Relaxed crystal structures

PtAlTe (P21/c), relaxed in r2SCAN+rVV10:
{"group": "P2_1/c", "cell": {"a": 6.553, "b": 6.522, "c": 6.556, "beta": 117.05}, "sites": [["Pt", "4e", 0.2841, 0.0092, 0.2929], ["Al", "4e", 0.3545, 0.3467, 0.1714], ["Te", "4e", 0.1618, 0.6161, 0.3541]]}

CoSiTe (P21/c), relaxed in r2SCAN+rVV10:
{"group": "P2_1/c", "cell": {"a": 6.132, "b": 6.028, "c": 6.121, "beta": 116.54}, "sites": [["Co", "4e", 0.2867, 0.0109, 0.29], ["Si", "4e", 0.36, 0.3461, 0.161], ["Te", "4e", 0.1585, 0.6232, 0.3565]]}

PdRuSi2Te2 (P21/c), relaxed in r2SCAN+rVV10:
{"group": "P2_1/c", "cell": {"a": 12.905, "b": 6.305, "c": 6.385, "beta": 114.99}, "sites": [["Pd", "4e", 0.1449, 0.0185, 0.2827], ["Ru", "4e", 0.3556, 0.9893, 0.6955], ["Si", "4e", 0.1889, 0.3618, 0.1769], ["Si", "4e", 0.3335, 0.6569, 0.8378], ["Te", "4e", 0.0803, 0.6175, 0.3426], ["Te", "4e", 0.4207, 0.38, 0.6362]]}

PdAlIrSiTe2 (P21/c), relaxed in r2SCAN+rVV10:
{"group": "P2_1/c", "cell": {"a": 13.01, "b": 6.371, "c": 6.453, "beta": 116.51}, "sites": [["Pd", "4e", 0.1473, -0.0071, 0.2624], ["Ir", "4e", 0.3603, 0.98, 0.686], ["Al", "4e", 0.18, 0.3461, 0.1445], ["Si", "4e", 0.3278, 0.6539, 0.8197], ["Te", "4e", 0.0731, 0.6012, 0.3159], ["Te", "4e", 0.4159, 0.3785, 0.6224]]}

PdAlGeIrTe2 (P21/c), relaxed in r2SCAN+rVV10:
{"group": "P2_1/c", "cell": {"a": 13.076, "b": 6.424, "c": 6.533, "beta": 117.08}, "sites": [["Pd", "4e", 0.1426, 0.9995, 0.2642], ["Ir", "4e", 0.3607, 0.992, 0.6893], ["Al", "4e", 0.1778, 0.3475, 0.1459], ["Ge", "4e", 0.3271, 0.6539, 0.819], ["Te", "4e", 0.0758, 0.6054, 0.3229], ["Te", "4e", 0.4169, 0.3773, 0.6196]]}

PdGaGeIrTe2 (P21/c), relaxed in r2SCAN+rVV10:
{"group": "P2_1/c", "cell": {"a": 13.076, "b": 6.421, "c": 6.542, "beta": 116.93}, "sites": [["Pd", "4e", 0.1419, -0.0016, 0.2645], ["Ir", "4e", 0.3624, 0.9906, 0.692], ["Ga", "4e", 0.1788, 0.3497, 0.1507], ["Ge", "4e", 0.3277, 0.6531, 0.8213], ["Te", "4e", 0.0762, 0.6106, 0.3283], ["Te", "4e", 0.4172, 0.3768, 0.6212]]}

PdGaOsAsTe2 (P21/c), relaxed in r2SCAN+rVV10:
{"group": "P2_1/c", "cell": {"a": 13.033, "b": 6.387, "c": 6.506, "beta": 115.67}, "sites": [["Pd", "4e", 0.1435, -0.0052, 0.2596], ["Os", "4e", 0.3621, 0.9879, 0.6856], ["Ga", "4e", 0.1799, 0.3507, 0.1493], ["As", "4e", 0.3296, 0.649, 0.8175], ["Te", "4e", 0.0714, 0.6076, 0.3213], ["Te", "4e", 0.4182, 0.3732, 0.6127]]}

PdGaSnIrTe2 (P21/c), relaxed in r2SCAN+rVV10:
{"group": "P2_1/c", "cell": {"a": 13.329, "b": 6.578, "c": 6.731, "beta": 118.02}, "sites": [["Pd", "4e", 0.1337, 0.0103, 0.2678], ["Ir", "4e", 0.3627, 1.0088, 0.6975], ["Ga", "4e", 0.1779, 0.35, 0.1543], ["Sn", "4e", 0.324, 0.6531, 0.8144], ["Te", "4e", 0.0809, 0.6159, 0.3383], ["Te", "4e", 0.4207, 0.3743, 0.6175]]}

PdGaOsAsTe2 (P21/c), relaxed in rev-vdW-DF2:
{"group": "P2_1/c", "cell": {"a": 13.124, "b": 6.426, "c": 6.545, "beta": 115.82}, "sites": [["Pd", "4e", 0.1434, 0.9942, 0.2603], ["Os", "4e", 0.3621, 0.9874, 0.6856], ["Ga", "4e", 0.1802, 0.3497, 0.1496], ["As", "4e", 0.3293, 0.6505, 0.8182], ["Te", "4e", 0.0709, 0.6094, 0.3215], ["Te", "4e", 0.4185, 0.3724, 0.6131]]}

Pd2GaAlOs4As4Te6 (P-1), relaxed in r2SCAN+rVV10:
{"group": "P-1", "cell": {"a": 19.417, "b": 6.359, "c": 6.48, "alpha": 89.99, "beta": 114.82, "gamma": 90.01}, "sites": [["Pd", "2i", 0.0963, 0.9935, 0.2569], ["Pd", "2i", 0.0964, 0.503, 0.7536], ["Ga", "2i", 0.1207, 0.3482, 0.144], ["Al", "2i", 0.1194, 0.1498, 0.6406], ["Te", "2i", 0.0473, 0.605, 0.3168], ["Te", "2i", 0.0471, 0.8954, 0.8152], ["Os", "2i", 0.241, 0.9883, 0.6707], ["Os", "2i", 0.2415, 0.5115, 0.1716], ["As", "2i", 0.2197, 0.6485, 0.8037], ["As", "2i", 0.2197, 0.8511, 0.3038], ["Te", "2i", 0.2803, 0.3735, 0.5999], ["Te", "2i", 0.28, 0.1258, 0.0989], ["Os", "2i", 0.4281, 0.0087, 0.2882], ["Os", "2i", 0.4282, 0.4911, 0.7882], ["As", "2i", 0.4508, 0.3555, 0.164], ["As", "2i", 0.4508, 0.1443, 0.664], ["Te", "2i", 0.3866, 0.6249, 0.3599], ["Te", "2i", 0.3867, 0.8747, 0.8602]]}

PdGaGeIrTe2 (Pca21), relaxed in rev-vdW-DF2:
{"group": "Pca2_1", "cell": {"a": 6.464, "b": 11.691, "c": 6.52}, "sites": [["Pd", "4a", -0.0059, 0.859, 0.1168], ["Ga", "4a", 0.1569, 0.8175, 0.7658], ["Te", "4a", 0.1077, 0.0741, -0.0032], ["Ir", "4a", 0.9943, 0.6367, 0.9013], ["Ge", "4a", 0.8405, 0.6753, 0.2397], ["Te", "4a", 0.8816, 0.4218, 1.0132]]}

PtAlGeIrTe2 (P21/c), relaxed in r2SCAN+D4:
{"group": "P2_1/c", "cell": {"a": 12.97, "b": 6.427, "c": 6.516, "beta": 115.72}, "sites": [["Pt", "4e", 0.1438, 0.0062, 0.279], ["Ir", "4e", 0.362, 0.9901, 0.6955], ["Al", "4e", 0.1795, 0.3497, 0.1607], ["Ge", "4e", 0.3278, 0.6515, 0.8252], ["Te", "4e", 0.0771, 0.613, 0.3417], ["Te", "4e", 0.4173, 0.3762, 0.6227]]}

PdAlGe2Ir2Te3 (P21/c), relaxed in r2SCAN+rVV10:
{"group": "P2_1/c", "cell": {"a": 19.497, "b": 6.402, "c": 6.515, "beta": 116.22}, "sites": [["Pd", "4e", 0.0952, 0.9992, 0.2601], ["Al", "4e", 0.1187, 0.3472, 0.1411], ["Te", "4e", 0.0503, 0.6051, 0.3202], ["Ir", "4e", 0.2405, 0.9925, 0.6782], ["Ge", "4e", 0.218, 0.6537, 0.8083], ["Te", "4e", 0.2788, 0.3776, 0.6082], ["Ir", "4e", 0.4267, 0.0088, 0.2857], ["Ge", "4e", 0.4508, 0.3503, 0.1619], ["Te", "4e", 0.3875, 0.6224, 0.3561]]}

PdGaGe2Ir2Te3 (P21/c), relaxed in r2SCAN+rVV10:
{"group": "P2_1/c", "cell": {"a": 19.492, "b": 6.398, "c": 6.519, "beta": 116.16}, "sites": [["Pd", "4e", 0.0946, 0.9977, 0.2603], ["Ga", "4e", 0.1194, 0.3485, 0.1454], ["Te", "4e", 0.0506, 0.6096, 0.3248], ["Ir", "4e", 0.2416, 0.9911, 0.6816], ["Ge", "4e", 0.2184, 0.653, 0.811], ["Te", "4e", 0.2792, 0.3771, 0.6108], ["Ir", "4e", 0.4267, 0.0087, 0.2863], ["Ge", "4e", 0.4507, 0.3505, 0.1622], ["Te", "4e", 0.3877, 0.6223, 0.3573]]}

PdGaGeIr2SiTe3 (P21/c), relaxed in rev-vdW-DF2:
{"group": "P2_1/c", "cell": {"a": 19.543, "b": 6.405, "c": 6.508, "beta": 115.92}, "sites": [["Pd", "4e", 0.0952, 0.9962, 0.26], ["Ga", "4e", 0.1207, 0.3468, 0.1458], ["Te", "4e", 0.0498, 0.6105, 0.3221], ["Ir", "4e", 0.2427, 0.9914, 0.6795], ["Ge", "4e", 0.2192, 0.6542, 0.8088], ["Te", "4e", 0.2812, 0.3758, 0.6102], ["Ir", "4e", 0.4303, 0.018, 0.288], ["Si", "4e", 0.4524, 0.3508, 0.1598], ["Te", "4e", 0.3895, 0.6197, 0.3514]]}

Pd2GaAlGe4Ir4Te6 (P21), relaxed in r2SCAN+rVV10:
{"group": "P2_1", "cell": {"a": 19.497, "b": 6.401, "c": 6.517, "beta": 116.21}, "sites": [["Pd", "2a", 0.095, 0.9985, 0.0073], ["Pd", "2a", 0.0949, 0.5012, 0.5118], ["Al", "2a", 0.1188, 0.3485, 0.8933], ["Ga", "2a", 0.1194, 0.152, 0.3927], ["Te", "2a", 0.0504, 0.6068, 0.0722], ["Te", "2a", 0.0503, 0.8913, 0.5714], ["Ir", "2a", 0.2415, 0.99, 0.43], ["Ir", "2a", 0.2406, 0.5065, 0.9294], ["Ge", "2a", 0.2182, 0.6518, 0.5594], ["Ge", "2a", 0.2182, 0.8454, 0.0593], ["Te", "2a", 0.279, 0.3759, 0.3592], ["Te", "2a", 0.279, 0.1214, 0.8595], ["Ir", "2a", 0.4268, 0.0078, 0.0359], ["Ir", "2a", 0.4267, 0.4902, 0.5359], ["Ge", "2a", 0.4508, 0.3495, 0.9122], ["Ge", "2a", 0.4508, 0.1486, 0.412], ["Te", "2a", 0.3876, 0.6214, 0.1065], ["Te", "2a", 0.3876, 0.8767, 0.6067]]}
